Relaxed structures: Pmmn TaNi3(010) on F-43m BAs(110)

5 cells of TaNi3(010) on 6 of BAs(110), with [201] along [001]; the film is strained by +4.3% and −1.5% in the plane and −0.6% along its normal. The learned potential PET-MAD placed the film on the substrate, for up to three pairs of terminations. DFT then relaxed up to 6 Å on each side of the interface, with the rest of the substrate held and the rest of the film rigid, and the same atoms of each slab alone.

The interface (84 As, 84 B, 75 Ni and 25 Ta atoms), relaxed in r2SCAN+rVV10:
268
Lattice="0 9.5609 0 -10.1409 0 0 0 0 50.4" pbc="T T F"
As -6.764 1.116 7.619
As -3.384 1.116 7.619
As -0.003 1.116 7.619
As -6.764 5.897 7.619
As -3.384 5.897 7.619
As -0.003 5.897 7.619
B -8.454 2.119 8.145
B -5.073 2.119 8.145
B -1.693 2.119 8.145
B -8.454 6.899 8.145
B -5.073 6.899 8.145
B -1.693 6.899 8.145
B -6.762 4.776 9.444
B -3.381 4.776 9.444
B -0.001 4.776 9.444
B -6.762 9.556 9.444
B -3.381 9.556 9.444
B -0.001 9.556 9.444
As -8.451 3.611 9.46
As -5.071 3.611 9.46
As -1.69 3.611 9.46
As -8.451 8.392 9.46
As -5.071 8.392 9.46
As -1.69 8.392 9.46
As -10.138 1.188 11.146
As -6.758 1.188 11.146
As -3.378 1.188 11.146
As -10.138 5.969 11.146
As -6.758 5.969 11.146
As -3.378 5.969 11.146
B -8.448 2.383 11.163
B -5.068 2.383 11.163
B -1.688 2.383 11.163
B -8.448 7.164 11.163
B -5.068 7.164 11.163
B -1.688 7.164 11.163
B -6.761 0 12.838
B -3.38 0 12.838
B 0 0 12.838
As -8.451 3.585 12.838
As -5.07 3.585 12.838
As -1.69 3.585 12.838
B -6.761 4.78 12.838
B -3.38 4.78 12.838
B 0 4.78 12.838
As -8.451 8.366 12.838
As -5.07 8.366 12.838
As -1.69 8.366 12.838
As -6.761 1.195 14.528
As -3.38 1.195 14.528
As 0 1.195 14.528
B -8.451 2.39 14.528
B -5.07 2.39 14.528
B -1.69 2.39 14.528
As -6.761 5.976 14.528
As -3.38 5.976 14.528
As 0 5.976 14.528
B -8.451 7.171 14.528
B -5.07 7.171 14.528
B -1.69 7.171 14.528
B -6.761 0 16.218
B -3.38 0 16.218
B 0 0 16.218
As -8.451 3.585 16.218
As -5.07 3.585 16.218
As -1.69 3.585 16.218
B -6.761 4.78 16.218
B -3.38 4.78 16.218
B 0 4.78 16.218
As -8.451 8.366 16.218
As -5.07 8.366 16.218
As -1.69 8.366 16.218
As -6.761 1.195 17.909
As -3.38 1.195 17.909
As 0 1.195 17.909
B -8.451 2.39 17.909
B -5.07 2.39 17.909
B -1.69 2.39 17.909
As -6.761 5.976 17.909
As -3.38 5.976 17.909
As 0 5.976 17.909
B -8.451 7.171 17.909
B -5.07 7.171 17.909
B -1.69 7.171 17.909
B -6.761 0 19.599
B -3.38 0 19.599
B 0 0 19.599
As -8.451 3.585 19.599
As -5.07 3.585 19.599
As -1.69 3.585 19.599
B -6.761 4.78 19.599
B -3.38 4.78 19.599
B 0 4.78 19.599
As -8.451 8.366 19.599
As -5.07 8.366 19.599
As -1.69 8.366 19.599
As -6.761 1.195 21.289
As -3.38 1.195 21.289
As 0 1.195 21.289
B -8.451 2.39 21.289
B -5.07 2.39 21.289
B -1.69 2.39 21.289
As -6.761 5.976 21.289
As -3.38 5.976 21.289
As 0 5.976 21.289
B -8.451 7.171 21.289
B -5.07 7.171 21.289
B -1.69 7.171 21.289
B -6.761 0 22.979
B -3.38 0 22.979
B 0 0 22.979
As -8.451 3.585 22.979
As -5.07 3.585 22.979
As -1.69 3.585 22.979
B -6.761 4.78 22.979
B -3.38 4.78 22.979
B 0 4.78 22.979
As -8.451 8.366 22.979
As -5.07 8.366 22.979
As -1.69 8.366 22.979
As -6.761 1.195 24.669
As -3.38 1.195 24.669
As 0 1.195 24.669
B -8.451 2.39 24.669
B -5.07 2.39 24.669
B -1.69 2.39 24.669
As -6.761 5.976 24.669
As -3.38 5.976 24.669
As 0 5.976 24.669
B -8.451 7.171 24.669
B -5.07 7.171 24.669
B -1.69 7.171 24.669
As -5.065 3.57 26.346
B -6.756 4.769 26.34
B -0.004 4.762 26.346
As -1.712 8.377 26.33
B -6.783 0.013 26.384
B -0.013 0.008 26.351
As -8.452 3.583 26.361
As -1.696 3.57 26.352
B -3.385 4.771 26.371
As -8.468 8.378 26.359
As -5.092 8.371 26.373
B -3.401 9.553 26.36
B -1.698 2.343 28.014
B -5.069 2.351 28.004
As -6.778 5.967 28.013
As -0.06 5.982 28.012
B -8.464 7.127 27.991
B -1.724 7.165 27.962
As -3.374 1.14 28.091
As -10.12 1.186 28.059
As -6.793 1.223 28.116
B -8.497 2.442 28.081
As -3.418 5.975 28.085
B -5.091 7.161 28.052
As -1.924 3.498 29.678
As -5.288 3.551 29.68
B -3.543 4.737 29.748
B -6.88 4.859 29.707
As -1.484 8.233 29.687
B -10.057 9.525 29.69
B -6.715 9.517 29.713
As -8.622 3.713 29.776
B -0.198 5.013 29.784
As -8.334 8.176 29.79
As -5.002 8.322 29.791
B -3.296 0.017 29.88
Ni -0.634 6.571 31.383
Ni -2.714 1.031 31.531
Ni -4.614 4.842 31.534
Ni -6.704 8.595 31.508
Ta -9.175 0.361 31.715
Ta -7.042 5.968 31.737
Ta -3.032 7.929 31.737
Ni -8.686 2.706 31.802
Ta -0.704 4.036 31.814
Ta -4.901 2.158 31.855
Ni -8.823 7.581 32.824
Ni -6.976 1.205 32.905
Ni -6.74 3.73 32.932
Ni -2.688 5.612 32.85
Ni -5.054 6.922 32.911
Ni -0.987 8.821 32.912
Ni -0.705 1.753 33.002
Ni -2.941 3.107 33
Ni -9.006 5.093 33.025
Ni -4.785 9.411 32.966
Ta -4.742 4.659 34.121
Ta -0.718 6.576 34.086
Ta -6.829 8.473 34.143
Ni -9.144 0.166 34.201
Ta -2.757 0.796 34.158
Ni -5.072 2.085 34.238
Ta -8.82 2.739 34.241
Ni -1.019 4.02 34.236
Ni -7.075 5.927 34.22
Ni -3.066 7.796 34.17
Ni -7.049 1.184 35.433
Ni -2.701 5.604 35.413
Ni -5.033 6.934 35.418
Ni -8.804 7.508 35.403
Ni -0.976 8.818 35.426
Ni -4.752 9.422 35.448
Ni -0.698 1.769 35.467
Ni -2.993 3.097 35.453
Ni -6.739 3.697 35.455
Ni -9.078 5.026 35.465
Ta -9.048 0.224 36.681
Ni -2.669 0.868 36.684
Ta -4.981 2.152 36.709
Ni -8.727 2.79 36.712
Ta -0.926 4.058 36.702
Ni -4.667 4.717 36.673
Ta -7.01 5.974 36.69
Ni -0.63 6.624 36.662
Ta -2.966 7.878 36.683
Ni -6.727 8.53 36.681
Ni -7.062 1.18 37.944
Ni -0.684 1.771 37.931
Ni -3.006 3.092 37.944
Ni -6.768 3.683 37.931
Ni -9.09 5.004 37.944
Ni -2.712 5.596 37.931
Ni -5.034 6.916 37.944
Ni -8.796 7.508 37.931
Ni -0.978 8.829 37.944
Ni -4.74 9.42 37.931
Ni -9.147 0.159 39.183
Ta -2.748 0.812 39.215
Ni -5.091 2.071 39.183
Ta -8.832 2.724 39.215
Ni -1.035 3.983 39.183
Ta -4.776 4.637 39.215
Ni -7.119 5.896 39.183
Ta -0.72 6.549 39.215
Ni -3.063 7.808 39.183
Ta -6.804 8.461 39.215
Ni -7.062 1.176 40.392
Ni -0.684 1.774 40.399
Ni -3.005 3.088 40.392
Ni -6.768 3.686 40.399
Ni -9.09 5 40.392
Ni -2.712 5.598 40.399
Ni -5.034 6.912 40.392
Ni -8.797 7.51 40.399
Ni -0.977 8.825 40.392
Ni -4.74 9.422 40.399
Ta -9.05 0.23 41.66
Ta -4.994 2.142 41.66
Ta -0.937 4.054 41.66
Ta -7.022 5.966 41.66
Ta -2.965 7.878 41.66
Ni -2.651 0.876 41.763
Ni -8.735 2.788 41.763
Ni -4.679 4.7 41.763
Ni -0.622 6.612 41.763
Ni -6.707 8.524 41.763
Ni -7.015 1.208 42.802
Ni -0.688 1.794 42.779
Ni -2.959 3.12 42.802
Ni -6.772 3.706 42.779
Ni -9.044 5.032 42.802
Ni -2.716 5.618 42.779
Ni -4.987 6.944 42.802
Ni -8.8 7.53 42.779
Ni -0.931 8.857 42.802
Ni -4.744 9.443 42.779

The strained slab of Pmmn TaNi3(010) alone (75 Ni and 25 Ta atoms), relaxed in r2SCAN+rVV10:
100
Lattice="0 9.5609 0 -10.1409 0 0 0 0 25.6" pbc="T T F"
Ni -2.741 0.885 7.233
Ni -8.826 2.797 7.233
Ni -4.769 4.71 7.233
Ni -0.713 6.622 7.233
Ni -6.798 8.534 7.233
Ta -9.021 0.283 7.404
Ta -4.965 2.195 7.404
Ta -0.908 4.107 7.404
Ta -6.993 6.019 7.404
Ta -2.937 7.932 7.404
Ni -0.75 1.778 8.406
Ni -6.835 3.69 8.406
Ni -2.778 5.603 8.406
Ni -8.863 7.515 8.406
Ni -4.806 9.427 8.406
Ni -7.064 1.205 8.482
Ni -3.007 3.117 8.482
Ni -9.092 5.029 8.482
Ni -5.036 6.941 8.482
Ni -0.979 8.854 8.482
Ni -9.169 0.142 9.738
Ta -2.797 0.798 9.672
Ni -5.113 2.054 9.738
Ta -8.882 2.71 9.672
Ni -1.056 3.966 9.738
Ta -4.825 4.622 9.672
Ni -7.141 5.879 9.738
Ta -0.769 6.534 9.672
Ni -3.084 7.791 9.738
Ta -6.853 8.447 9.672
Ni -7.09 1.175 10.986
Ni -0.739 1.759 10.973
Ni -3.034 3.087 10.986
Ni -6.824 3.671 10.973
Ni -9.118 4.999 10.986
Ni -2.767 5.583 10.973
Ni -5.062 6.912 10.986
Ni -8.852 7.495 10.973
Ni -1.006 8.824 10.986
Ni -4.795 9.408 10.973
Ta -9.082 0.22 12.242
Ni -2.7 0.866 12.218
Ta -5.026 2.132 12.242
Ni -8.785 2.778 12.218
Ta -0.969 4.045 12.242
Ni -4.728 4.691 12.218
Ta -7.054 5.957 12.242
Ni -0.672 6.603 12.218
Ta -2.998 7.869 12.242
Ni -6.757 8.515 12.218
Ni -7.104 1.165 13.485
Ni -0.726 1.757 13.473
Ni -3.047 3.077 13.485
Ni -6.81 3.669 13.473
Ni -9.132 4.99 13.485
Ni -2.754 5.581 13.473
Ni -5.076 6.902 13.485
Ni -8.838 7.493 13.473
Ni -1.019 8.814 13.485
Ni -4.782 9.405 13.473
Ni -9.189 0.144 14.725
Ni -5.133 2.057 14.725
Ni -1.076 3.969 14.725
Ni -7.161 5.881 14.725
Ni -3.105 7.793 14.725
Ta -2.789 0.798 14.756
Ta -8.874 2.71 14.756
Ta -4.818 4.622 14.756
Ta -0.761 6.534 14.756
Ta -6.846 8.447 14.756
Ni -7.103 1.161 15.934
Ni -0.726 1.759 15.941
Ni -3.047 3.073 15.934
Ni -6.81 3.671 15.941
Ni -9.132 4.986 15.934
Ni -2.754 5.583 15.941
Ni -5.075 6.898 15.934
Ni -8.838 7.495 15.941
Ni -1.019 8.81 15.934
Ni -4.782 9.408 15.941
Ta -9.091 0.215 17.201
Ta -5.035 2.127 17.201
Ta -0.979 4.039 17.201
Ta -7.063 5.952 17.201
Ta -3.007 7.864 17.201
Ni -2.692 0.861 17.305
Ni -8.777 2.773 17.305
Ni -4.72 4.686 17.305
Ni -0.664 6.598 17.305
Ni -6.748 8.51 17.305
Ni -7.057 1.193 18.343
Ni -0.729 1.779 18.32
Ni -3.001 3.105 18.343
Ni -6.814 3.692 18.32
Ni -9.085 5.018 18.343
Ni -2.757 5.604 18.32
Ni -5.029 6.93 18.343
Ni -8.842 7.516 18.32
Ni -0.973 8.842 18.343
Ni -4.786 9.428 18.32
